Relaxed structures from a DFT study of Cu on Si's site in Si (Fd-3m)

They can include metastable forms and reference structures, such as a clean host or a free molecule. Learned potentials proposed many of the starting structures, and made any amorphous part.

A periodic cell (CuSi215, charge -1), relaxed in HSE06:
216
Lattice="16.3327 0 0 0 0 16.3327 0 -16.3327 0" pbc="T T T"
Si 0.68 -15.65 0.683
Si 6.134 -15.649 0.69
Si 11.568 -15.65 0.684
Si 3.4 -12.923 0.682
Si 8.849 -12.928 0.678
Si 14.291 -12.921 0.684
Si 0.678 -10.205 0.67
Si 6.124 -10.208 0.68
Si 11.571 -10.203 0.676
Si 3.4 -7.491 0.676
Si 8.847 -7.485 0.68
Si 14.293 -7.489 0.669
Si 0.68 -4.773 0.684
Si 6.122 -4.766 0.678
Si 11.571 -4.77 0.681
Si 3.404 -2.044 0.684
Si 8.837 -2.044 0.69
Si 14.291 -2.043 0.683
Si 4.763 -14.287 2.04
Si 10.209 -14.287 2.043
Si 15.652 -14.286 2.042
Si 2.04 -11.558 2.039
Si 7.486 -11.57 2.042
Si 12.932 -11.558 2.045
Si 4.763 -8.847 2.042
Si 10.209 -8.847 2.042
Si 15.652 -8.847 2.042
Si 2.04 -6.135 2.045
Si 7.486 -6.124 2.042
Si 12.932 -6.135 2.039
Si 4.763 -3.407 2.043
Si 10.209 -3.407 2.04
Si 15.652 -3.408 2.042
Si 2.041 -0.681 2.042
Si 7.486 -0.681 2.042
Si 12.93 -0.681 2.042
Si 14.291 -15.65 3.4
Si 3.403 -15.65 3.399
Si 8.837 -15.649 3.393
Si 0.68 -12.921 3.4
Si 6.122 -12.928 3.405
Si 11.571 -12.923 3.402
Si 3.4 -10.203 3.407
Si 8.847 -10.208 3.403
Si 14.293 -10.205 3.414
Si 0.678 -7.489 3.414
Si 6.124 -7.485 3.403
Si 11.571 -7.49 3.407
Si 3.4 -4.77 3.402
Si 8.849 -4.766 3.405
Si 14.291 -4.773 3.399
Si 0.68 -2.043 3.4
Si 6.134 -2.045 3.393
Si 11.568 -2.044 3.399
Si 4.786 -0.676 4.741
Si 10.185 -0.685 4.741
Si 2.04 -14.285 4.756
Si 7.487 -14.287 4.765
Si 12.927 -14.291 4.76
Si 4.76 -11.567 4.768
Si 10.212 -11.565 4.768
Si 15.648 -11.579 4.776
Si 2.036 -8.853 4.778
Si 7.486 -8.847 4.765
Si 12.935 -8.841 4.778
Si 4.76 -6.129 4.768
Si 10.212 -6.126 4.767
Si 15.656 -6.114 4.776
Si 2.044 -3.403 4.76
Si 7.484 -3.407 4.765
Si 12.932 -3.409 4.756
Si 15.652 -0.681 4.759
Si 0.689 -15.652 6.113
Si 6.128 -15.65 6.124
Si 11.528 -15.648 6.084
Si 14.3 -12.962 6.143
Si 3.399 -12.932 6.128
Si 8.846 -12.923 6.127
Si 0.677 -10.222 6.141
Si 6.12 -10.203 6.127
Si 11.579 -10.214 6.135
Si 3.393 -7.48 6.135
Si 8.851 -7.49 6.127
Si 14.294 -7.472 6.141
Si 6.126 -4.77 6.127
Si 11.572 -4.762 6.128
Si 0.671 -4.732 6.142
Si 3.443 -2.046 6.084
Si 8.843 -2.044 6.124
Si 14.283 -2.042 6.113
Si 2.109 -0.672 7.419
Si 12.863 -0.69 7.419
Si 15.622 -14.374 7.516
Si 4.772 -14.285 7.488
Si 10.204 -14.291 7.483
Si 2.021 -11.605 7.506
Si 7.489 -11.558 7.488
Si 12.937 -11.589 7.493
Si 4.749 -8.853 7.491
Si 10.222 -8.841 7.491
Si 15.652 -8.847 7.496
Si 2.035 -6.105 7.493
Si 7.483 -6.135 7.488
Si 12.95 -6.089 7.506
Si 4.767 -3.403 7.483
Si 10.2 -3.409 7.488
Si 15.683 -3.32 7.516
Si 7.486 -0.681 7.486
Si 14.26 -15.827 8.816
Si 3.414 -15.652 8.839
Si 8.844 -15.65 8.847
Si 6.128 -12.921 8.847
Si 8.858 -10.205 8.849
Si 6.114 -7.489 8.849
Si 8.844 -4.773 8.847
Si 6.127 -2.043 8.847
Si 11.557 -2.042 8.839
Si 0.711 -1.866 8.817
Si 0.665 -12.999 8.863
Si 11.586 -12.961 8.856
Si 3.386 -10.222 8.85
Si 14.297 -10.223 8.853
Si 0.674 -7.471 8.853
Si 11.585 -7.472 8.85
Si 3.385 -4.732 8.856
Si 14.307 -4.695 8.863
Si 2.012 -14.374 10.238
Si 12.96 -14.374 10.178
Si 7.486 -14.286 10.208
Si 4.751 -11.579 10.212
Si 10.22 -11.579 10.204
Si 15.652 -11.603 10.208
Si 2.031 -8.847 10.208
Si 7.486 -8.847 10.208
Si 12.94 -8.847 10.208
Si 4.751 -6.114 10.204
Si 10.22 -6.114 10.212
Si 15.652 -6.091 10.208
Si 7.486 -3.408 10.208
Si 2.012 -3.32 10.178
Si 12.96 -3.32 10.238
Si 4.768 -0.681 10.208
Si 10.203 -0.68 10.208
Cu 15.652 -0.68 10.208
Si 0.711 -15.827 11.6
Si 6.127 -15.65 11.569
Si 11.557 -15.651 11.577
Si 3.385 -12.962 11.56
Si 14.307 -12.999 11.553
Si 8.843 -12.921 11.569
Si 0.674 -10.223 11.563
Si 6.114 -10.205 11.567
Si 11.585 -10.221 11.566
Si 3.386 -7.472 11.566
Si 8.858 -7.489 11.567
Si 14.297 -7.471 11.563
Si 6.128 -4.773 11.569
Si 0.665 -4.695 11.553
Si 11.587 -4.732 11.56
Si 3.414 -2.042 11.577
Si 8.844 -2.043 11.569
Si 14.261 -1.866 11.599
Si 15.682 -14.374 12.9
Si 4.767 -14.291 12.933
Si 10.2 -14.285 12.928
Si 2.035 -11.589 12.923
Si 7.483 -11.558 12.928
Si 12.95 -11.605 12.91
Si 10.222 -8.853 12.925
Si 4.749 -8.841 12.925
Si 15.652 -8.847 12.92
Si 2.021 -6.089 12.91
Si 7.489 -6.135 12.928
Si 12.937 -6.105 12.923
Si 4.772 -3.409 12.928
Si 10.204 -3.403 12.933
Si 15.622 -3.32 12.9
Si 7.486 -0.681 12.93
Si 2.109 -0.69 12.997
Si 12.863 -0.671 12.997
Si 14.283 -15.652 14.303
Si 3.443 -15.648 14.332
Si 8.843 -15.65 14.292
Si 0.671 -12.961 14.274
Si 6.126 -12.923 14.289
Si 11.572 -12.932 14.288
Si 3.393 -10.214 14.281
Si 8.851 -10.203 14.289
Si 14.294 -10.221 14.275
Si 0.677 -7.472 14.275
Si 6.12 -7.49 14.289
Si 11.579 -7.48 14.281
Si 3.4 -4.762 14.288
Si 8.846 -4.77 14.289
Si 14.3 -4.732 14.273
Si 0.689 -2.042 14.303
Si 6.128 -2.044 14.292
Si 11.528 -2.046 14.332
Si 4.76 -11.565 15.648
Si 10.212 -11.567 15.649
Si 15.656 -11.579 15.64
Si 12.935 -8.853 15.638
Si 2.036 -8.841 15.638
Si 4.76 -6.126 15.648
Si 10.212 -6.129 15.648
Si 15.648 -6.114 15.64
Si 2.044 -14.291 15.656
Si 7.484 -14.287 15.651
Si 12.932 -14.285 15.66
Si 7.486 -8.847 15.651
Si 2.04 -3.409 15.66
Si 7.487 -3.407 15.651
Si 12.927 -3.403 15.656
Si 4.786 -0.685 15.675
Si 10.185 -0.676 15.675
Si 15.652 -0.68 15.657

A periodic cell (CuSi215, net moment 1 μB), relaxed in HSE06:
216
Lattice="16.3327 0 0 0 0 16.3327 0 -16.3327 0" pbc="T T T"
Si 11.562 -15.651 0.684
Si 0.684 -15.648 0.685
Si 6.14 -15.649 0.68
Si 3.413 -12.919 0.685
Si 8.849 -12.93 0.677
Si 14.291 -12.922 0.684
Si 0.684 -10.192 0.68
Si 6.126 -10.206 0.681
Si 11.57 -10.209 0.677
Si 3.402 -7.483 0.677
Si 8.846 -7.486 0.681
Si 14.288 -7.5 0.68
Si 0.681 -4.77 0.684
Si 6.123 -4.763 0.677
Si 11.559 -4.773 0.685
Si 3.41 -2.041 0.684
Si 8.832 -2.044 0.68
Si 14.288 -2.045 0.685
Si 4.78 -14.284 2.036
Si 10.204 -14.29 2.045
Si 15.654 -14.284 2.039
Si 2.048 -11.552 2.036
Si 7.489 -11.569 2.041
Si 12.93 -11.564 2.045
Si 4.764 -8.843 2.041
Si 10.208 -8.849 2.041
Si 15.652 -8.846 2.047
Si 2.042 -6.128 2.045
Si 7.483 -6.124 2.041
Si 12.924 -6.14 2.036
Si 4.768 -3.402 2.045
Si 10.192 -3.408 2.036
Si 15.65 -3.408 2.039
Si 2.048 -0.678 2.039
Si 7.486 -0.68 2.047
Si 12.924 -0.682 2.039
Si 8.844 -15.651 3.407
Si 3.417 -15.647 3.388
Si 14.29 -15.65 3.39
Si 0.685 -12.915 3.388
Si 6.133 -12.927 3.409
Si 11.567 -12.928 3.402
Si 3.405 -10.2 3.409
Si 8.849 -10.209 3.405
Si 14.291 -10.204 3.407
Si 0.681 -7.488 3.407
Si 6.123 -7.483 3.405
Si 11.567 -7.493 3.409
Si 3.405 -4.765 3.402
Si 8.84 -4.766 3.409
Si 14.287 -4.778 3.388
Si 0.682 -2.043 3.39
Si 6.128 -2.041 3.407
Si 11.555 -2.046 3.388
Si 2.061 -14.271 4.73
Si 12.911 -3.421 4.73
Si 15.652 -0.68 4.742
Si 7.489 -14.29 4.775
Si 12.932 -14.293 4.756
Si 4.769 -11.564 4.767
Si 10.21 -11.57 4.769
Si 15.66 -11.563 4.759
Si 2.042 -8.843 4.775
Si 7.486 -8.846 4.765
Si 12.93 -8.85 4.775
Si 4.762 -6.122 4.769
Si 10.204 -6.129 4.767
Si 15.644 -6.13 4.759
Si 2.04 -3.4 4.756
Si 7.483 -3.402 4.775
Si 4.77 -0.672 4.759
Si 10.202 -0.688 4.758
Si 11.566 -15.654 6.107
Si 0.699 -15.633 6.067
Si 6.123 -15.65 6.133
Si 3.406 -12.926 6.124
Si 8.856 -12.932 6.135
Si 14.294 -12.927 6.107
Si 0.683 -10.209 6.133
Si 6.128 -10.204 6.13
Si 11.572 -10.216 6.135
Si 3.4 -7.476 6.135
Si 8.844 -7.489 6.13
Si 14.29 -7.483 6.133
Si 0.678 -4.766 6.107
Si 6.116 -4.76 6.135
Si 11.566 -4.766 6.124
Si 14.273 -2.059 6.067
Si 3.406 -2.038 6.107
Si 8.849 -2.043 6.133
Si 15.682 -14.29 7.443
Si 15.623 -3.403 7.444
Si 2.043 -0.65 7.443
Si 12.929 -0.71 7.443
Si 4.756 -14.29 7.493
Si 10.224 -14.304 7.491
Si 2.042 -11.576 7.493
Si 7.489 -11.57 7.491
Si 12.943 -11.584 7.491
Si 4.762 -8.843 7.491
Si 10.21 -8.849 7.491
Si 15.652 -8.846 7.491
Si 2.029 -6.109 7.491
Si 7.483 -6.122 7.491
Si 12.93 -6.116 7.493
Si 4.749 -3.389 7.491
Si 10.216 -3.402 7.493
Si 7.486 -0.68 7.491
Si 14.405 -15.766 8.727
Si 0.567 -1.926 8.727
Si 8.853 -15.656 8.852
Si 3.384 -15.647 8.853
Si 11.633 -12.993 8.853
Si 0.685 -12.949 8.853
Si 6.124 -12.93 8.85
Si 3.402 -10.209 8.85
Si 8.862 -10.222 8.852
Si 14.296 -10.213 8.852
Si 0.676 -7.479 8.852
Si 6.11 -7.47 8.852
Si 11.57 -7.484 8.85
Si 8.849 -4.762 8.85
Si 3.34 -4.7 8.853
Si 14.287 -4.744 8.853
Si 6.119 -2.036 8.852
Si 11.588 -2.045 8.853
Si 13.044 -14.404 10.201
Si 2.003 -14.33 10.239
Si 7.488 -14.293 10.208
Si 4.758 -11.574 10.212
Si 10.243 -11.603 10.204
Si 15.658 -11.581 10.207
Si 2.04 -8.844 10.208
Si 7.486 -8.846 10.207
Si 12.932 -8.848 10.208
Si 4.729 -6.089 10.204
Si 10.214 -6.118 10.212
Si 15.647 -6.112 10.207
Si 7.484 -3.4 10.208
Si 12.969 -3.363 10.239
Si 1.928 -3.288 10.201
Si 4.752 -0.674 10.207
Si 10.22 -0.685 10.207
Cu 15.652 -0.679 10.268
Si 0.647 -15.686 11.636
Si 6.121 -15.651 11.567
Si 11.602 -15.678 11.569
Si 14.318 -12.962 11.569
Si 3.389 -12.943 11.568
Si 8.858 -12.937 11.566
Si 0.682 -10.211 11.567
Si 6.124 -10.208 11.568
Si 11.577 -10.218 11.566
Si 3.395 -7.474 11.566
Si 8.848 -7.484 11.568
Si 14.29 -7.481 11.567
Si 6.114 -4.755 11.567
Si 0.654 -4.73 11.569
Si 11.583 -4.75 11.568
Si 3.37 -2.014 11.569
Si 8.851 -2.042 11.567
Si 14.325 -2.007 11.636
Si 4.761 -14.291 12.932
Si 10.229 -14.3 12.917
Si 2.041 -11.571 12.932
Si 7.493 -11.569 12.924
Si 12.94 -11.589 12.917
Si 10.209 -8.853 12.924
Si 4.763 -8.839 12.925
Si 15.652 -8.846 12.924
Si 2.032 -6.104 12.917
Si 7.479 -6.123 12.925
Si 12.931 -6.121 12.932
Si 4.744 -3.392 12.917
Si 10.211 -3.402 12.932
Si 7.486 -0.68 12.924
Si 15.667 -14.287 12.974
Si 15.638 -3.405 12.974
Si 2.046 -0.666 12.974
Si 12.926 -0.694 12.974
Si 8.856 -15.654 14.28
Si 3.418 -15.644 14.317
Si 14.288 -15.649 14.314
Si 0.688 -12.915 14.317
Si 6.129 -12.928 14.286
Si 11.574 -12.935 14.288
Si 3.404 -10.203 14.286
Si 8.848 -10.208 14.29
Si 14.294 -10.216 14.28
Si 0.678 -7.476 14.28
Si 6.124 -7.484 14.29
Si 11.568 -7.489 14.286
Si 3.398 -4.758 14.288
Si 8.843 -4.765 14.286
Si 14.284 -4.777 14.317
Si 0.684 -2.044 14.314
Si 6.116 -2.038 14.28
Si 11.555 -2.049 14.317
Si 7.495 -14.29 15.642
Si 4.769 -11.564 15.647
Si 10.211 -11.571 15.648
Si 12.93 -8.855 15.642
Si 2.042 -8.837 15.642
Si 4.761 -6.121 15.648
Si 10.204 -6.129 15.647
Si 7.477 -3.402 15.642
Si 2.05 -14.283 15.666
Si 12.927 -14.287 15.665
Si 15.653 -11.556 15.663
Si 7.486 -8.846 15.651
Si 15.652 -6.136 15.663
Si 2.045 -3.406 15.665
Si 12.922 -3.41 15.666
Si 4.776 -0.679 15.663
Si 10.196 -0.681 15.663
Si 15.652 -0.68 15.666

A periodic cell (CuSi215, charge -1), relaxed in HSE06:
216
Lattice="16.3327 0 0 0 0 16.3327 0 -16.3327 0" pbc="T T T"
Si 0.683 -15.653 0.683
Si 6.128 -15.654 0.669
Si 11.56 -15.652 0.684
Si 3.41 -12.932 0.682
Si 8.843 -12.933 0.676
Si 14.289 -12.929 0.684
Si 0.684 -10.198 0.69
Si 6.124 -10.209 0.68
Si 11.567 -10.21 0.678
Si 3.405 -7.483 0.678
Si 8.848 -7.485 0.68
Si 14.288 -7.495 0.69
Si 0.683 -4.765 0.684
Si 6.129 -4.761 0.676
Si 11.562 -4.761 0.682
Si 3.412 -2.041 0.684
Si 8.844 -2.039 0.669
Si 14.289 -2.041 0.683
Si 4.775 -14.293 2.039
Si 10.198 -14.293 2.045
Si 15.652 -14.291 2.042
Si 2.046 -11.57 2.04
Si 7.486 -11.57 2.042
Si 12.926 -11.57 2.043
Si 4.763 -8.847 2.042
Si 10.209 -8.847 2.042
Si 15.652 -8.847 2.042
Si 2.046 -6.124 2.043
Si 7.486 -6.124 2.042
Si 12.926 -6.124 2.04
Si 4.775 -3.401 2.045
Si 10.197 -3.401 2.039
Si 15.652 -3.403 2.042
Si 2.047 -0.68 2.042
Si 7.486 -0.68 2.042
Si 12.925 -0.68 2.042
Si 3.412 -15.652 3.399
Si 8.844 -15.654 3.414
Si 14.289 -15.653 3.4
Si 0.683 -12.929 3.399
Si 6.13 -12.932 3.407
Si 11.563 -12.933 3.402
Si 3.405 -10.21 3.405
Si 8.848 -10.209 3.403
Si 14.288 -10.198 3.393
Si 0.684 -7.495 3.393
Si 6.124 -7.485 3.403
Si 11.567 -7.483 3.405
Si 3.409 -4.761 3.402
Si 8.842 -4.761 3.407
Si 14.289 -4.765 3.399
Si 0.683 -2.041 3.4
Si 6.128 -2.039 3.414
Si 11.56 -2.041 3.399
Si 15.657 -11.546 4.741
Si 15.648 -6.147 4.741
Si 2.048 -14.293 4.756
Si 7.48 -14.297 4.778
Si 12.93 -14.288 4.76
Si 4.766 -11.573 4.767
Si 10.204 -11.573 4.768
Si 2.046 -8.845 4.765
Si 7.486 -8.847 4.765
Si 12.926 -8.848 4.765
Si 4.768 -6.121 4.768
Si 10.206 -6.121 4.767
Si 2.042 -3.405 4.76
Si 7.492 -3.397 4.778
Si 12.924 -3.401 4.756
Si 4.753 -0.685 4.776
Si 10.218 -0.676 4.776
Si 15.652 -0.68 4.759
Si 6.111 -15.656 6.141
Si 11.601 -15.661 6.143
Si 0.681 -15.644 6.113
Si 3.401 -12.933 6.128
Si 8.853 -12.94 6.135
Si 14.287 -12.889 6.084
Si 0.683 -10.204 6.124
Si 6.13 -10.212 6.127
Si 11.563 -10.207 6.127
Si 3.409 -7.487 6.127
Si 8.842 -7.481 6.127
Si 14.289 -7.489 6.124
Si 0.685 -4.804 6.085
Si 6.119 -4.754 6.135
Si 11.571 -4.761 6.128
Si 3.371 -2.032 6.143
Si 8.861 -2.038 6.141
Si 14.29 -2.05 6.113
Si 15.662 -14.224 7.418
Si 15.643 -3.47 7.419
Si 4.728 -14.311 7.506
Si 10.228 -14.298 7.493
Si 2.048 -11.561 7.488
Si 7.48 -11.583 7.491
Si 12.93 -11.566 7.483
Si 4.775 -8.844 7.488
Si 10.197 -8.85 7.488
Si 15.652 -8.847 7.486
Si 2.042 -6.128 7.483
Si 7.492 -6.11 7.491
Si 12.924 -6.133 7.488
Si 4.744 -3.396 7.493
Si 10.244 -3.382 7.506
Si 1.959 -0.711 7.516
Si 7.486 -0.68 7.496
Si 13.013 -0.65 7.516
Si 14.467 -15.622 8.816
Si 0.682 -12.918 8.839
Si 3.412 -10.205 8.847
Si 8.844 -10.219 8.849
Si 14.289 -10.205 8.847
Si 0.683 -7.488 8.847
Si 6.128 -7.475 8.849
Si 11.56 -7.489 8.847
Si 14.29 -4.775 8.839
Si 0.505 -2.072 8.816
Si 3.334 -15.668 8.863
Si 8.862 -15.658 8.853
Si 6.112 -12.946 8.85
Si 11.601 -12.948 8.856
Si 3.371 -4.746 8.856
Si 8.861 -4.747 8.85
Si 6.11 -2.035 8.853
Si 11.638 -2.026 8.863
Si 1.96 -14.321 10.239
Si 7.486 -14.302 10.208
Si 13.013 -14.321 10.178
Si 4.754 -11.581 10.212
Si 10.219 -11.582 10.204
Si 15.652 -11.564 10.208
Si 2.047 -8.847 10.208
Si 7.486 -8.847 10.208
Si 12.925 -8.847 10.208
Si 4.753 -6.112 10.204
Si 10.218 -6.112 10.212
Si 15.652 -6.129 10.208
Si 1.959 -3.372 10.178
Si 7.486 -3.392 10.208
Si 13.012 -3.373 10.239
Si 4.73 -0.68 10.208
Si 10.242 -0.68 10.208
Cu 15.653 -0.68 10.208
Si 6.11 -15.658 11.563
Si 11.638 -15.668 11.553
Si 0.505 -15.622 11.599
Si 3.372 -12.947 11.56
Si 8.861 -12.946 11.566
Si 14.291 -12.918 11.577
Si 0.683 -10.205 11.569
Si 6.128 -10.219 11.567
Si 11.56 -10.205 11.569
Si 3.412 -7.489 11.569
Si 8.844 -7.475 11.567
Si 14.289 -7.488 11.569
Si 0.681 -4.775 11.577
Si 6.111 -4.747 11.566
Si 11.6 -4.746 11.56
Si 14.467 -2.072 11.599
Si 3.334 -2.025 11.553
Si 8.862 -2.035 11.563
Si 4.744 -14.298 12.923
Si 10.244 -14.311 12.91
Si 2.042 -11.565 12.933
Si 7.492 -11.583 12.925
Si 12.924 -11.561 12.928
Si 4.775 -8.85 12.928
Si 10.197 -8.844 12.928
Si 15.652 -8.847 12.93
Si 2.048 -6.133 12.928
Si 7.48 -6.11 12.925
Si 12.93 -6.128 12.933
Si 4.728 -3.382 12.91
Si 10.228 -3.396 12.923
Si 7.486 -0.68 12.92
Si 13.013 -0.711 12.9
Si 1.959 -0.65 12.9
Si 15.644 -14.224 12.997
Si 15.661 -3.47 12.997
Si 3.372 -15.661 14.274
Si 8.861 -15.656 14.275
Si 14.291 -15.644 14.303
Si 0.685 -12.89 14.332
Si 6.119 -12.94 14.281
Si 11.571 -12.933 14.288
Si 3.41 -10.207 14.289
Si 8.842 -10.212 14.289
Si 14.289 -10.205 14.292
Si 0.683 -7.489 14.292
Si 6.13 -7.481 14.289
Si 11.562 -7.487 14.289
Si 3.401 -4.761 14.288
Si 8.853 -4.754 14.281
Si 14.287 -4.804 14.332
Si 0.681 -2.05 14.303
Si 6.111 -2.038 14.275
Si 11.601 -2.033 14.273
Si 7.492 -14.297 15.638
Si 4.768 -11.573 15.648
Si 10.207 -11.573 15.648
Si 4.765 -6.121 15.648
Si 10.204 -6.121 15.648
Si 7.48 -3.397 15.638
Si 4.754 -0.676 15.64
Si 10.219 -0.685 15.64
Si 2.042 -14.288 15.656
Si 12.924 -14.293 15.66
Si 15.648 -11.546 15.675
Si 2.046 -8.848 15.651
Si 7.486 -8.847 15.651
Si 12.926 -8.845 15.651
Si 15.657 -6.147 15.675
Si 2.048 -3.401 15.66
Si 12.93 -3.405 15.656
Si 15.652 -0.68 15.657

A periodic cell (CuSi215, charge -2, net moment 1 μB), relaxed in HSE06:
216
Lattice="16.3327 0 0 0 0 16.3327 0 -16.3327 0" pbc="T T T"
Si 0.679 -15.653 0.678
Si 6.132 -15.651 0.687
Si 11.571 -15.651 0.68
Si 3.399 -12.928 0.679
Si 8.849 -12.93 0.678
Si 14.291 -12.927 0.68
Si 0.679 -10.204 0.676
Si 6.124 -10.209 0.679
Si 11.571 -10.207 0.677
Si 3.401 -7.487 0.677
Si 8.848 -7.485 0.679
Si 14.293 -7.49 0.677
Si 0.681 -4.767 0.68
Si 6.122 -4.764 0.678
Si 11.572 -4.765 0.68
Si 3.401 -2.043 0.68
Si 8.84 -2.042 0.688
Si 14.293 -2.041 0.678
Si 4.762 -14.29 2.041
Si 10.21 -14.29 2.042
Si 15.652 -14.29 2.041
Si 2.04 -11.564 2.04
Si 7.486 -11.57 2.041
Si 12.932 -11.565 2.042
Si 4.763 -8.847 2.041
Si 10.21 -8.847 2.041
Si 15.652 -8.847 2.042
Si 2.04 -6.129 2.043
Si 7.486 -6.123 2.042
Si 12.932 -6.129 2.04
Si 4.762 -3.404 2.042
Si 10.21 -3.404 2.041
Si 15.652 -3.404 2.041
Si 2.04 -0.68 2.041
Si 7.486 -0.68 2.042
Si 12.932 -0.68 2.041
Si 3.402 -15.651 3.403
Si 8.84 -15.651 3.395
Si 14.293 -15.652 3.405
Si 0.681 -12.926 3.403
Si 6.123 -12.93 3.405
Si 11.573 -12.928 3.403
Si 3.401 -10.206 3.406
Si 8.848 -10.209 3.403
Si 14.293 -10.204 3.406
Si 0.679 -7.489 3.407
Si 6.124 -7.485 3.404
Si 11.571 -7.487 3.406
Si 3.399 -4.765 3.404
Si 8.849 -4.764 3.405
Si 14.291 -4.767 3.403
Si 0.679 -2.041 3.405
Si 6.132 -2.042 3.396
Si 11.571 -2.043 3.403
Si 4.778 -0.68 4.749
Si 10.193 -0.68 4.749
Si 2.035 -14.293 4.766
Si 7.487 -14.29 4.765
Si 12.929 -14.291 4.766
Si 4.76 -11.57 4.768
Si 10.211 -11.568 4.766
Si 15.647 -11.571 4.767
Si 2.038 -8.85 4.773
Si 7.486 -8.847 4.765
Si 12.934 -8.843 4.773
Si 4.761 -6.125 4.767
Si 10.212 -6.123 4.768
Si 15.657 -6.122 4.768
Si 2.043 -3.403 4.766
Si 7.486 -3.404 4.766
Si 12.938 -3.4 4.766
Si 15.652 -0.68 4.77
Si 0.683 -15.653 6.135
Si 6.125 -15.651 6.126
Si 11.547 -15.657 6.102
Si 3.399 -12.934 6.129
Si 8.848 -12.928 6.128
Si 14.304 -12.944 6.132
Si 0.679 -10.217 6.135
Si 6.122 -10.206 6.127
Si 11.576 -10.212 6.132
Si 3.396 -7.481 6.132
Si 8.85 -7.487 6.127
Si 14.293 -7.476 6.135
Si 6.124 -4.765 6.128
Si 11.574 -4.759 6.129
Si 0.668 -4.747 6.135
Si 3.425 -2.036 6.103
Si 8.848 -2.043 6.126
Si 14.289 -2.039 6.135
Si 4.762 -14.293 7.493
Si 10.211 -14.291 7.484
Si 15.612 -14.343 7.509
Si 2.024 -11.595 7.503
Si 7.487 -11.564 7.487
Si 12.934 -11.583 7.489
Si 4.755 -8.85 7.489
Si 10.217 -8.843 7.489
Si 15.652 -8.847 7.493
Si 2.038 -6.11 7.49
Si 7.485 -6.129 7.488
Si 12.948 -6.098 7.503
Si 4.761 -3.403 7.485
Si 10.211 -3.399 7.493
Si 15.692 -3.347 7.513
Si 2.068 -0.697 7.459
Si 7.486 -0.68 7.488
Si 12.904 -0.662 7.459
Si 3.393 -15.653 8.844
Si 8.85 -15.652 8.848
Si 6.125 -12.926 8.847
Si 3.392 -10.217 8.849
Si 8.851 -10.204 8.849
Si 6.121 -7.489 8.849
Si 11.58 -7.476 8.849
Si 8.848 -4.767 8.847
Si 6.123 -2.041 8.849
Si 11.581 -2.039 8.845
Si 14.304 -15.773 8.855
Si 0.67 -12.984 8.857
Si 11.578 -12.946 8.86
Si 14.296 -10.219 8.851
Si 0.676 -7.474 8.852
Si 3.393 -4.748 8.86
Si 14.302 -4.709 8.859
Si 0.671 -1.918 8.859
Si 2.017 -14.344 10.247
Si 7.486 -14.29 10.208
Si 12.957 -14.345 10.167
Si 4.76 -11.571 10.213
Si 10.212 -11.571 10.202
Si 15.653 -11.596 10.208
Si 2.034 -8.847 10.208
Si 7.486 -8.847 10.208
Si 12.938 -8.847 10.208
Si 4.76 -6.122 10.203
Si 10.212 -6.123 10.213
Si 15.652 -6.097 10.208
Si 7.486 -3.404 10.208
Si 12.955 -3.35 10.249
Si 2.016 -3.348 10.169
Si 4.757 -0.68 10.208
Si 10.215 -0.681 10.208
Cu 15.65 -0.681 10.209
Si 0.673 -15.774 11.556
Si 6.123 -15.652 11.567
Si 11.581 -15.655 11.571
Si 14.303 -12.984 11.557
Si 3.395 -12.945 11.556
Si 8.848 -12.927 11.569
Si 0.676 -10.22 11.564
Si 6.121 -10.204 11.567
Si 11.58 -10.218 11.567
Si 3.392 -7.476 11.567
Si 8.851 -7.49 11.567
Si 14.296 -7.474 11.564
Si 6.125 -4.767 11.569
Si 0.669 -4.71 11.558
Si 11.577 -4.749 11.556
Si 3.393 -2.04 11.571
Si 8.85 -2.041 11.567
Si 14.302 -1.923 11.56
Si 4.761 -14.291 12.931
Si 10.212 -14.294 12.922
Si 15.693 -14.346 12.903
Si 2.038 -11.583 12.926
Si 7.485 -11.565 12.928
Si 12.948 -11.596 12.912
Si 10.217 -8.851 12.926
Si 4.755 -8.843 12.926
Si 15.652 -8.847 12.923
Si 2.024 -6.098 12.912
Si 7.487 -6.129 12.928
Si 12.934 -6.111 12.927
Si 4.761 -3.4 12.923
Si 10.21 -3.403 12.931
Si 15.611 -3.351 12.906
Si 7.486 -0.68 12.928
Si 2.068 -0.663 12.956
Si 12.904 -0.7 12.956
Si 3.425 -15.657 14.313
Si 8.848 -15.651 14.289
Si 14.289 -15.655 14.279
Si 0.668 -12.946 14.281
Si 6.124 -12.928 14.287
Si 11.574 -12.934 14.286
Si 3.396 -10.212 14.284
Si 8.851 -10.207 14.289
Si 14.293 -10.218 14.28
Si 0.679 -7.476 14.28
Si 6.121 -7.487 14.289
Si 11.576 -7.482 14.284
Si 3.398 -4.76 14.287
Si 8.848 -4.765 14.288
Si 14.304 -4.75 14.283
Si 0.682 -2.04 14.28
Si 6.125 -2.043 14.29
Si 11.546 -2.037 14.314
Si 2.043 -14.291 15.649
Si 7.486 -14.29 15.65
Si 12.938 -14.294 15.649
Si 4.761 -11.568 15.649
Si 10.213 -11.571 15.648
Si 15.658 -11.572 15.648
Si 12.934 -8.851 15.643
Si 2.038 -8.843 15.643
Si 4.76 -6.123 15.648
Si 10.211 -6.126 15.649
Si 15.647 -6.123 15.649
Si 2.034 -3.4 15.649
Si 12.929 -3.403 15.65
Si 15.652 -0.681 15.645
Si 7.486 -8.847 15.651
Si 7.486 -3.404 15.65
Si 4.779 -0.68 15.667
Si 10.193 -0.681 15.667
